Relaxed structures from a DFT study of these cases:
- the reaction Al(hfac)3* → Al vacancy + Al(hfac)3(g) at a top Al atom (originally bonded to 5 F) on α-AlF3(01-12) at its fivefold site
- the reaction Al* + 3 F* → Al vacancy + AlF3(g) at a top Al atom (originally bonded to 5 F) on α-AlF3(01-12) at its fivefold site
- the etch reaction AlF3(s) + 3 Hhfac(g) → Al(hfac)3(g) + 3 HF(g) of bulk AlF3 (R-3c)
- the reaction Al(hfac)2* + F* + Hhfac(g) → Al(hfac)3* + HF(g) at a top Al atom (originally bonded to 5 F) on α-AlF3(01-12) at its fivefold site
- the reaction Al* + 3 F* + 3 Hhfac(g) → Al vacancy + Al(hfac)3(g) + 3 HF(g) at a top Al atom (originally bonded to 5 F) on α-AlF3(01-12) at its fivefold site
- a top Al atom (originally bonded to 5 F) carrying 3 hfac (the surface has 3 F fewer) on α-AlF3(01-12) at its fivefold site
- a top Al atom (originally bonded to 5 F) carrying 2 hfac (the surface has 2 F fewer) on α-AlF3(01-12) at its fivefold site
- the vacancy left by removing a top Al atom (originally bonded to 5 F) and 3 F on α-AlF3(01-12) at its fivefold site

They can include metastable forms and reference structures, such as a clean host or a free molecule. Learned potentials proposed many of the starting structures, and made any amorphous part.

A slab (Al48C15F159H3O6), relaxed in r2SCAN+rVV10 with the first 56 atoms held:
231
Lattice="13.872 0 0 0.5614 13.8607 0 0 0 30" pbc="T T F"
F 6.68 0.451 6
F 13.616 0.451 6.001
F 3.353 3.916 6
F 10.285 3.914 6.001
F 6.958 7.379 6.001
F 13.898 7.383 6
F 3.633 10.847 6
F 10.57 10.849 6
F 1.965 0.369 7.363
F 8.901 0.369 7.363
F 3.991 1.794 7.396
F 10.927 1.794 7.397
F 5.574 3.834 7.363
F 12.509 3.834 7.362
F 0.663 5.26 7.395
F 7.6 5.259 7.396
F 2.246 7.3 7.363
F 9.181 7.299 7.362
F 4.272 8.725 7.396
F 11.207 8.725 7.395
F 5.854 10.765 7.363
F 12.791 10.765 7.363
F 0.944 12.19 7.396
F 7.88 12.19 7.396
Al 0.153 0.141 7.579
Al 7.089 0.141 7.579
Al 3.762 3.606 7.579
Al 10.697 3.606 7.58
Al 0.434 7.072 7.579
Al 7.37 7.071 7.579
Al 4.042 10.536 7.579
Al 10.978 10.537 7.579
Al 3.605 0.18 7.966
Al 10.541 0.18 7.967
Al 0.277 3.646 7.966
Al 7.214 3.645 7.967
Al 3.886 7.111 7.966
Al 10.822 7.111 7.965
Al 0.559 10.576 7.966
Al 7.494 10.576 7.966
F 6.93 1.913 8.076
F 13.866 1.913 8.076
F 2.002 3.298 8.083
F 8.938 3.297 8.086
F 3.603 5.378 8.076
F 10.539 5.378 8.075
F 5.611 6.763 8.085
F 12.546 6.763 8.082
F 7.211 8.843 8.075
F 14.147 8.843 8.077
F 2.283 10.227 8.084
F 9.219 10.228 8.083
F 3.883 12.308 8.076
F 10.819 12.308 8.077
F 5.891 13.693 8.084
F 12.827 13.693 8.084
F 4.117 3.335 9.434
F 11.057 3.346 9.449
F 0.827 6.806 9.414
F 4.421 10.271 9.427
F 11.361 10.271 9.424
F 1.115 13.737 9.421
F 8.026 13.726 9.423
F 7.721 6.827 9.465
F 3.299 0.598 9.624
F 10.193 0.614 9.593
F 6.874 4.052 9.616
F 13.875 4.071 9.615
F 3.593 7.539 9.62
F 10.496 7.579 9.593
F 7.181 10.987 9.618
F 14.125 11.001 9.616
F 12.405 0.583 10.829
F 9.043 4.05 10.824
F 11.251 5.508 10.787
F 12.693 7.568 10.843
F 11.49 12.407 10.839
F 5.462 0.594 10.909
F 0.69 2.018 10.943
F 7.604 1.998 10.881
F 4.269 5.475 10.885
F 0.963 8.946 10.896
F 7.875 8.94 10.949
F 2.415 10.996 10.881
F 9.35 10.995 10.887
F 4.552 12.412 10.9
F 2.117 4.049 10.968
F 5.743 7.528 10.956
Al 0.275 0.277 11.125
Al 7.221 0.272 11.137
Al 0.551 7.209 11.12
Al 4.165 10.666 11.141
Al 11.101 10.669 11.146
Al 3.894 3.736 11.15
Al 10.794 3.779 11.243
Al 7.501 7.19 11.234
Al 10.679 0.29 11.278
Al 10.967 7.192 11.292
Al 0.702 10.673 11.344
Al 7.635 10.672 11.347
Al 3.748 0.278 11.36
Al 7.379 3.738 11.354
Al 0.375 3.759 11.36
Al 4.028 7.206 11.356
F 3.502 2.035 11.637
F 10.434 2.003 11.622
F 5.61 3.404 11.62
F 12.544 3.388 11.571
F 7.097 5.481 11.637
F 14.024 5.526 11.604
F 2.267 6.885 11.601
F 9.232 6.873 11.603
F 3.769 8.974 11.626
F 10.721 8.973 11.603
F 5.874 10.362 11.624
F 12.829 10.358 11.615
F 7.378 12.442 11.606
F 14.332 12.436 11.62
F 2.551 13.82 11.635
F 9.498 13.795 11.616
F 10.528 4.262 12.841
F 6.952 0.739 12.895
F 13.793 0.717 12.874
F 3.608 4.198 12.889
F 14.123 7.626 12.893
F 3.846 11.134 12.885
F 10.835 11.157 12.897
F 11.425 6.953 12.992
F 7.239 7.585 12.991
F 11.677 13.762 12.976
F 4.14 0.007 13.096
F 7.788 3.422 13.078
F 4.376 6.922 13.082
F 1.113 10.375 13.069
F 8.032 10.458 13.059
F 0.617 3.603 13.161
F 9.377 7.7 14.326
F 11.554 9.095 14.26
F 2.12 0.644 14.425
F 5.763 4.06 14.443
F 7.928 5.569 14.382
F 2.375 7.515 14.384
F 6.004 11.076 14.434
F 12.998 11.08 14.369
F 1.284 12.521 14.364
F 8.168 12.556 14.398
Al 0.391 0.376 14.486
Al 7.332 0.418 14.539
F 4.265 2.125 14.481
Al 4.025 3.869 14.527
Al 0.646 7.362 14.543
F 4.541 9.069 14.453
Al 4.276 10.804 14.521
F 9.118 0.58 14.63
F 11.302 1.942 14.575
Al 11.253 10.804 14.564
Al 10.905 0.333 14.678
Al 11.082 7.396 14.711
F 0.853 5.611 14.802
Al 7.653 7.311 14.751
Al 3.891 0.382 14.926
Al 7.658 3.861 14.879
Al 4.162 7.299 14.902
Al 0.866 10.799 14.882
Al 7.783 10.798 14.873
F 2.32 3.54 15.004
Al 0.486 3.827 14.974
F 12.59 4.144 15.043
F 7.417 9.065 15.034
F 5.7 0.111 15.137
F 0.22 2.02 15.097
F 7.279 2.05 15.142
F 10.714 5.726 15.086
F 5.914 6.991 15.09
F 12.864 7.12 15.091
F 2.649 10.481 15.114
F 9.594 10.494 15.05
F 4.129 12.452 15.145
F 11.103 12.5 15.104
F 9.459 3.567 15.248
F 3.841 5.489 15.161
F 0.548 9.006 15.169
F 13.229 13.83 15.161
Al 10.978 4.268 16.034
O 10.845 7.999 16.422
F 3.537 0.762 16.519
F 7.218 4.184 16.474
O 8.125 7.018 16.516
F 3.76 7.684 16.48
F 11.765 10.545 16.536
F 7.572 11.241 16.475
F 0.582 11.252 16.47
F 10.577 0.479 16.812
O 0.614 3.877 16.831
O 11.586 2.845 17.03
O 9.788 4.864 17.32
O 12.159 5.498 17.281
C 11.481 8.379 17.446
F 6.205 8.7 17.365
C 12.296 1.952 17.541
C 0.694 2.956 17.687
C 7.769 6.93 17.718
C 11.308 9.874 17.713
C 11.506 0.661 17.848
F 3.034 3.329 17.784
C 13.631 1.952 17.943
F 10.054 10.23 17.865
F 12.806 13.428 17.89
C 8.977 4.875 18.271
C 12.352 6.23 18.254
C 12.211 7.639 18.339
C 6.891 8.061 18.299
F 8.738 2.537 18.393
C 1.985 2.996 18.536
H 0.085 1.12 18.552
C 8.126 5.923 18.609
F 12.042 10.368 18.684
F 7.708 8.949 18.904
F 10.794 0.748 18.954
F 2.232 1.834 19.137
C 8.986 3.614 19.148
F 6.035 7.606 19.223
H 12.595 8.131 19.22
F 1.844 3.939 19.482
F 12.902 4.27 19.504
C 12.751 5.588 19.605
H 7.618 5.886 19.559
F 10.207 3.451 19.7
F 8.094 3.65 20.137
F 13.889 6.116 20.071
F 11.786 5.825 20.511

A slab (Al48C15F159H3O6), relaxed in r2SCAN+rVV10 with the first 56 atoms held:
231
Lattice="13.872 0 0 0.5614 13.8607 0 0 0 30" pbc="T T F"
F 6.68 0.451 6
F 13.616 0.451 6.001
F 3.353 3.916 6
F 10.285 3.914 6.001
F 6.958 7.379 6.001
F 13.898 7.383 6
F 3.633 10.847 6
F 10.57 10.849 6
F 1.965 0.369 7.363
F 8.901 0.369 7.363
F 3.991 1.794 7.396
F 10.927 1.794 7.397
F 5.574 3.834 7.363
F 12.509 3.834 7.362
F 0.663 5.26 7.395
F 7.6 5.259 7.396
F 2.246 7.3 7.363
F 9.181 7.299 7.362
F 4.272 8.725 7.396
F 11.207 8.725 7.395
F 5.854 10.765 7.363
F 12.791 10.765 7.363
F 0.944 12.19 7.396
F 7.88 12.19 7.396
Al 0.153 0.141 7.579
Al 7.089 0.141 7.579
Al 3.762 3.606 7.579
Al 10.697 3.606 7.58
Al 0.434 7.072 7.579
Al 7.37 7.071 7.579
Al 4.042 10.536 7.579
Al 10.978 10.537 7.579
Al 3.605 0.18 7.966
Al 10.541 0.18 7.967
Al 0.277 3.646 7.966
Al 7.214 3.645 7.967
Al 3.886 7.111 7.966
Al 10.822 7.111 7.965
Al 0.559 10.576 7.966
Al 7.494 10.576 7.966
F 6.93 1.913 8.076
F 13.866 1.913 8.076
F 2.002 3.298 8.083
F 8.938 3.297 8.086
F 3.603 5.378 8.076
F 10.539 5.378 8.075
F 5.611 6.763 8.085
F 12.546 6.763 8.082
F 7.211 8.843 8.075
F 14.147 8.843 8.077
F 2.283 10.227 8.084
F 9.219 10.228 8.083
F 3.883 12.308 8.076
F 10.819 12.308 8.077
F 5.891 13.693 8.084
F 12.827 13.693 8.084
F 4.145 3.335 9.417
F 0.824 6.813 9.425
F 7.746 6.809 9.425
F 4.426 10.275 9.427
F 11.355 10.261 9.433
F 1.108 13.72 9.419
F 8.021 13.727 9.424
F 11.06 3.35 9.46
F 3.297 0.6 9.622
F 10.193 0.601 9.598
F 6.864 4.065 9.61
F 13.844 4.086 9.607
F 3.585 7.544 9.62
F 10.513 7.561 9.61
F 7.184 11.002 9.615
F 14.123 10.998 9.619
F 12.395 0.565 10.843
F 9.031 4.037 10.794
F 2.132 4.06 10.837
F 11.252 5.502 10.815
F 5.457 0.595 10.911
F 0.674 2.006 10.862
F 7.586 2.004 10.888
F 4.281 5.494 10.886
F 5.75 7.538 10.903
F 12.691 7.544 10.894
F 0.964 8.95 10.898
F 7.88 8.948 10.891
F 2.417 10.998 10.88
F 9.354 10.983 10.907
F 4.554 12.42 10.903
F 11.476 12.39 10.853
Al 0.271 0.282 11.123
Al 7.214 0.276 11.136
Al 3.88 3.75 11.124
Al 0.561 7.203 11.137
Al 7.507 7.196 11.144
Al 4.166 10.677 11.138
Al 11.106 10.654 11.16
Al 10.672 0.281 11.289
Al 0.399 3.746 11.334
Al 7.374 3.749 11.345
Al 10.794 3.772 11.276
Al 10.972 7.17 11.335
Al 0.704 10.679 11.349
Al 7.635 10.677 11.339
Al 3.739 0.292 11.359
Al 4.036 7.217 11.354
F 10.439 1.995 11.626
F 3.496 2.05 11.623
F 5.596 3.431 11.608
F 12.559 3.407 11.609
F 7.103 5.511 11.622
F 14.072 5.517 11.626
F 2.284 6.904 11.629
F 9.217 6.894 11.612
F 3.784 8.983 11.626
F 10.732 8.953 11.633
F 5.88 10.362 11.62
F 12.831 10.355 11.626
F 7.379 12.44 11.613
F 14.333 12.441 11.622
F 2.548 13.828 11.633
F 9.485 13.797 11.613
F 10.403 4.291 12.829
F 6.949 0.737 12.896
F 13.8 0.747 12.871
F 3.533 4.225 12.854
F 7.223 7.663 12.895
F 14.122 7.681 12.889
F 3.848 11.144 12.882
F 10.832 11.112 12.929
F 0.917 3.455 13.018
F 11.627 13.703 12.987
F 4.129 0.033 13.097
F 7.746 3.468 13.082
F 11.352 6.91 13.081
F 4.435 6.964 13.089
F 1.109 10.415 13.081
F 8.026 10.428 13.058
F 5.69 4.125 14.258
F 12.835 4.327 14.346
F 2.11 0.67 14.432
F 11.175 1.956 14.439
F 7.823 5.624 14.437
F 2.437 7.674 14.398
F 11.486 9.029 14.378
F 12.971 11.038 14.409
F 6.005 11.086 14.416
F 8.14 12.548 14.389
F 1.229 12.572 14.414
Al 7.299 0.419 14.545
Al 0.367 0.456 14.505
F 4.264 2.164 14.471
Al 3.965 3.907 14.49
F 1.087 5.685 14.526
Al 0.7 7.388 14.518
F 4.579 9.108 14.469
Al 4.269 10.839 14.523
Al 7.6 7.353 14.551
F 9.361 7.559 14.569
Al 11.239 10.777 14.598
Al 10.874 0.353 14.674
F 9.062 0.555 14.718
Al 0.514 3.92 14.774
Al 11.148 7.258 14.836
Al 3.872 0.42 14.925
Al 7.43 3.881 14.865
Al 4.174 7.348 14.915
Al 0.857 10.825 14.901
Al 7.769 10.815 14.866
F 7.452 9.039 15.037
F 5.677 0.1 15.136
F 0.24 2.094 15.139
F 7.175 2.067 15.113
F 2.334 3.572 15.069
F 3.862 5.543 15.134
F 5.968 7.062 15.146
F 12.942 7.059 15.144
F 2.646 10.511 15.116
F 9.572 10.505 15.083
F 4.126 12.479 15.144
F 12.632 0.055 15.159
F 0.54 9.022 15.165
F 11.119 12.496 15.169
F 9.142 3.721 15.415
F 10.808 5.608 15.385
F 6.831 4.219 16.418
F 3.564 0.801 16.523
F 3.857 7.724 16.513
F 0.568 11.244 16.496
F 7.516 11.202 16.475
O 0.452 4.324 16.601
O 10.937 7.883 16.566
F 11.745 10.402 16.633
O 11.57 3.266 16.667
Al 10.174 4.511 16.657
F 10.577 0.773 16.81
O 8.901 5.887 17.087
F 7.575 8.082 17.306
C 12.176 2.482 17.422
C 0.452 3.655 17.666
C 11.219 8.325 17.7
C 11.495 1.137 17.792
C 11.185 9.862 17.806
F 12.366 0.139 17.876
F 9.948 10.316 17.874
C 13.417 2.668 18.035
O 9.363 3.406 17.96
F 2.788 3.594 17.981
O 11.242 5.39 18
C 8.193 5.955 18.133
C 7.511 7.302 18.391
C 1.65 3.96 18.585
F 6.24 7.164 18.745
H 13.693 2.002 18.84
F 1.709 5.275 18.821
F 11.899 10.355 18.797
F 10.821 1.195 18.928
C 8.523 3.702 18.851
C 11.457 6.205 18.917
C 11.473 7.606 18.858
F 7.962 1.416 19.039
C 7.982 4.959 19.073
F 8.158 7.943 19.386
C 8.1 2.535 19.752
F 1.576 3.323 19.758
H 11.686 8.15 19.765
H 7.293 5.125 19.886
F 13.128 5.283 20.301
C 11.812 5.554 20.273
F 6.944 2.785 20.375
F 11.151 4.404 20.429
F 9.035 2.323 20.693
F 11.53 6.347 21.311

A slab (Al48C15F159H3O6), relaxed in r2SCAN+rVV10 with the first 56 atoms held:
231
Lattice="13.872 0 0 0.5614 13.8607 0 0 0 30" pbc="T T F"
F 6.68 0.451 6
F 13.616 0.451 6.001
F 3.353 3.916 6
F 10.285 3.914 6.001
F 6.958 7.379 6.001
F 13.898 7.383 6
F 3.633 10.847 6
F 10.57 10.849 6
F 1.965 0.369 7.363
F 8.901 0.369 7.363
F 3.991 1.794 7.396
F 10.927 1.794 7.397
F 5.574 3.834 7.363
F 12.509 3.834 7.362
F 0.663 5.26 7.395
F 7.6 5.259 7.396
F 2.246 7.3 7.363
F 9.181 7.299 7.362
F 4.272 8.725 7.396
F 11.207 8.725 7.395
F 5.854 10.765 7.363
F 12.791 10.765 7.363
F 0.944 12.19 7.396
F 7.88 12.19 7.396
Al 0.153 0.141 7.579
Al 7.089 0.141 7.579
Al 3.762 3.606 7.579
Al 10.697 3.606 7.58
Al 0.434 7.072 7.579
Al 7.37 7.071 7.579
Al 4.042 10.536 7.579
Al 10.978 10.537 7.579
Al 3.605 0.18 7.966
Al 10.541 0.18 7.967
Al 0.277 3.646 7.966
Al 7.214 3.645 7.967
Al 3.886 7.111 7.966
Al 10.822 7.111 7.965
Al 0.559 10.576 7.966
Al 7.494 10.576 7.966
F 6.93 1.913 8.076
F 13.866 1.913 8.076
F 2.002 3.298 8.083
F 8.938 3.297 8.086
F 3.603 5.378 8.076
F 10.539 5.378 8.075
F 5.611 6.763 8.085
F 12.546 6.763 8.082
F 7.211 8.843 8.075
F 14.147 8.843 8.077
F 2.283 10.227 8.084
F 9.219 10.228 8.083
F 3.883 12.308 8.076
F 10.819 12.308 8.077
F 5.891 13.693 8.084
F 12.827 13.693 8.084
F 4.123 3.334 9.433
F 11.052 3.335 9.443
F 4.422 10.275 9.427
F 11.365 10.261 9.414
F 1.105 13.732 9.42
F 8.025 13.729 9.425
F 0.815 6.826 9.457
F 7.727 6.828 9.464
F 3.301 0.594 9.626
F 10.2 0.607 9.603
F 6.875 4.061 9.613
F 13.872 4.077 9.611
F 3.609 7.535 9.625
F 10.487 7.624 9.571
F 7.175 10.991 9.616
F 14.113 10.986 9.616
F 11.254 5.513 10.718
F 9.048 4.05 10.81
F 5.461 0.594 10.92
F 12.39 0.577 10.855
F 0.678 2.008 10.907
F 7.607 2.003 10.874
F 4.29 5.474 10.883
F 12.707 7.573 10.872
F 7.881 8.944 10.939
F 2.409 10.996 10.862
F 9.346 10.983 10.861
F 4.548 12.412 10.911
F 11.472 12.401 10.858
F 2.121 4.039 10.96
F 5.757 7.533 10.967
F 0.957 8.941 10.955
Al 0.27 0.277 11.126
Al 7.217 0.279 11.14
Al 3.898 3.739 11.149
Al 4.156 10.664 11.143
Al 11.093 10.662 11.118
Al 10.796 3.785 11.233
Al 0.568 7.199 11.219
Al 7.509 7.195 11.234
Al 10.977 7.188 11.217
Al 10.671 0.293 11.302
Al 0.376 3.746 11.349
Al 7.382 3.744 11.344
Al 0.698 10.674 11.34
Al 7.626 10.675 11.341
Al 3.744 0.278 11.368
Al 4.039 7.203 11.37
F 3.507 2.035 11.638
F 10.43 2.01 11.648
F 5.621 3.404 11.618
F 12.532 3.387 11.55
F 7.112 5.488 11.64
F 14.022 5.501 11.626
F 2.294 6.864 11.617
F 9.253 6.875 11.582
F 3.772 8.973 11.626
F 10.733 8.961 11.614
F 5.871 10.365 11.623
F 12.809 10.368 11.614
F 7.382 12.445 11.605
F 14.32 12.44 11.601
F 2.546 13.824 11.639
F 9.492 13.799 11.622
F 10.54 4.349 12.811
F 13.785 0.723 12.875
F 6.969 0.764 12.9
F 3.623 4.206 12.88
F 11.453 6.933 12.912
F 3.817 11.128 12.887
F 10.759 11.09 12.884
F 0.321 7.565 13.011
F 7.293 7.606 12.994
F 8.044 10.455 13.05
F 11.628 13.702 13.016
F 4.135 0.005 13.106
F 7.831 3.441 13.061
F 0.602 3.482 13.121
F 4.411 6.938 13.094
F 1.105 10.43 13.051
F 9.438 7.757 14.308
F 12.905 11.033 14.301
F 1.24 12.535 14.343
F 8.133 12.568 14.33
F 2.112 0.642 14.443
F 5.788 4.053 14.427
F 7.979 5.602 14.362
F 2.429 7.52 14.448
F 5.972 11.081 14.359
Al 0.382 0.391 14.489
Al 7.337 0.432 14.549
F 11.264 1.915 14.52
F 4.277 2.124 14.462
Al 4.034 3.867 14.518
F 0.807 5.533 14.549
Al 11.119 7.344 14.538
F 4.523 9.088 14.518
Al 4.241 10.815 14.53
Al 11.179 10.839 14.526
Al 10.913 0.312 14.727
F 9.122 0.507 14.737
Al 7.714 3.889 14.846
Al 0.701 7.318 14.794
Al 7.681 7.336 14.766
F 11.441 9.098 14.764
Al 3.892 0.396 14.936
Al 0.455 3.83 14.916
Al 4.184 7.289 14.931
Al 0.814 10.81 14.851
Al 7.725 10.839 14.852
F 2.322 3.53 14.973
F 12.531 4.169 15.008
F 12.769 7.125 15.05
F 7.431 9.096 15.032
F 0.194 2.024 15.117
F 7.347 2.079 15.12
F 5.961 6.999 15.084
F 0.473 9.073 15.059
F 2.605 10.534 15.125
F 9.554 10.582 15.113
F 5.712 0.147 15.156
F 3.872 5.473 15.165
F 4.141 12.464 15.166
F 11.149 12.456 15.217
F 13.226 13.839 15.186
F 9.53 3.682 15.255
F 10.668 5.907 15.354
Al 11.029 4.338 16.165
F 7.253 4.21 16.44
F 7.46 11.334 16.428
F 14.283 11.301 16.404
F 3.546 0.803 16.524
O 8.277 7.099 16.486
F 3.916 7.605 16.546
O 0.875 7.045 16.594
O 0.614 3.926 16.763
F 10.647 0.44 16.891
O 11.586 2.796 16.966
O 12.272 5.401 17.259
F 6.242 8.749 17.435
O 9.766 4.787 17.461
F 2.063 9.25 17.519
C 12.319 1.983 17.565
C 0.676 3.089 17.698
C 7.859 7.019 17.69
C 0.673 7.34 17.794
C 11.566 0.689 17.923
F 2.987 3.588 17.879
C 13.634 2.082 18.017
F 12.892 13.481 18.019
F 8.732 2.423 18.106
C 8.745 4.793 18.173
C 7.182 8.278 18.249
C 12.643 5.815 18.384
C 1.602 8.405 18.428
F 8.133 9.222 18.385
C 8.001 5.935 18.522
C 1.919 3.251 18.597
H 0.097 1.317 18.703
C 13.63 6.76 18.668
C 8.359 3.465 18.858
F 10.844 0.819 19.021
F 2.627 7.805 19.042
F 7.053 3.379 19.094
F 2.194 2.151 19.295
H 7.418 5.907 19.43
F 0.936 9.119 19.356
F 11.585 3.982 19.476
F 1.671 4.249 19.468
F 6.631 8.077 19.452
C 11.921 5.268 19.641
H 13.72 7.057 19.702
F 10.801 5.969 19.879
F 8.993 3.365 20.044
F 12.682 5.34 20.738
